Relaxed crystal structures

Zn2SiO4 (I-42d), relaxed in PBEsol:
{"group": "I-42d", "cell": {"a": 7.021, "c": 6.425}, "sites": [["Zn", "8d", 0.1567, 0.25, 0.125], ["Si", "4b", 0, 0, 0.5], ["O", "16e", 0.3059, 0.4846, 0.1426]]}

Zn2SiO4 (Pnma), relaxed in PBEsol:
{"group": "Pnma", "cell": {"a": 10.297, "b": 6.646, "c": 5.069}, "sites": [["Zn", "8d", 0.156, 0.0005, 0.1757], ["Si", "4c", 0.4074, 0.25, 0.1777], ["O", "4c", 0.0605, 0.25, 0.2361], ["O", "4c", 0.3879, 0.25, 0.8561], ["O", "8d", 0.1635, 0.5481, 0.7957]]}

Zn2SiO4 (Fd-3m), relaxed in r2SCAN:
{"group": "Fd-3m", "origin": 2, "cell": {"a": 8.143}, "sites": [["Zn", "16d", 0.5, 0.5, 0.5], ["Si", "8a", 0.125, 0.125, 0.125], ["O", "32e", 0.2427, 0.2427, 0.2427]]}

Zn2SiO4 (Fddd), relaxed in r2SCAN:
{"group": "Fddd", "origin": 2, "cell": {"a": 5.967, "b": 10.559, "c": 9.425}, "sites": [["Zn", "16g", 0.125, 0.125, 0.4319], ["Si", "8a", 0.125, 0.125, 0.125], ["O", "32h", -0.0254, 0.0415, 0.2358]]}

Zn2SiO4 (Imma), relaxed in r2SCAN:
{"group": "Imma", "cell": {"a": 6.628, "b": 7.602, "c": 6.658}, "sites": [["Zn", "8g", 0.25, 0.0607, 0.25], ["Si", "4e", 0, 0.25, 0.5911], ["O", "8h", 0, 0.071, 0.7281], ["O", "8i", 0.2042, 0.25, 0.4531]]}

Zn2SiO4 (P4122), relaxed in r2SCAN:
{"group": "P4_122", "cell": {"a": 5.825, "c": 7.971}, "sites": [["Zn", "4a", 0, 0.2521, 0], ["Zn", "4c", 0.2478, 0.2478, 0.375], ["Si", "4b", 0.5, 0.2576, 0], ["O", "8d", -0.0483, 0.2816, 0.2596], ["O", "8d", 0.5165, 0.281, 0.2251]]}

Mg2SiO4 (P4122), relaxed in r2SCAN:
{"group": "P4_122", "cell": {"a": 5.809, "c": 7.921}, "sites": [["Mg", "4a", 0, 0.2602, 0], ["Mg", "4c", 0.2468, 0.2468, 0.375], ["Si", "4b", 0.5, 0.2563, 0], ["O", "8d", -0.0491, 0.279, 0.2582], ["O", "8d", 0.5166, 0.2785, 0.2266]]}
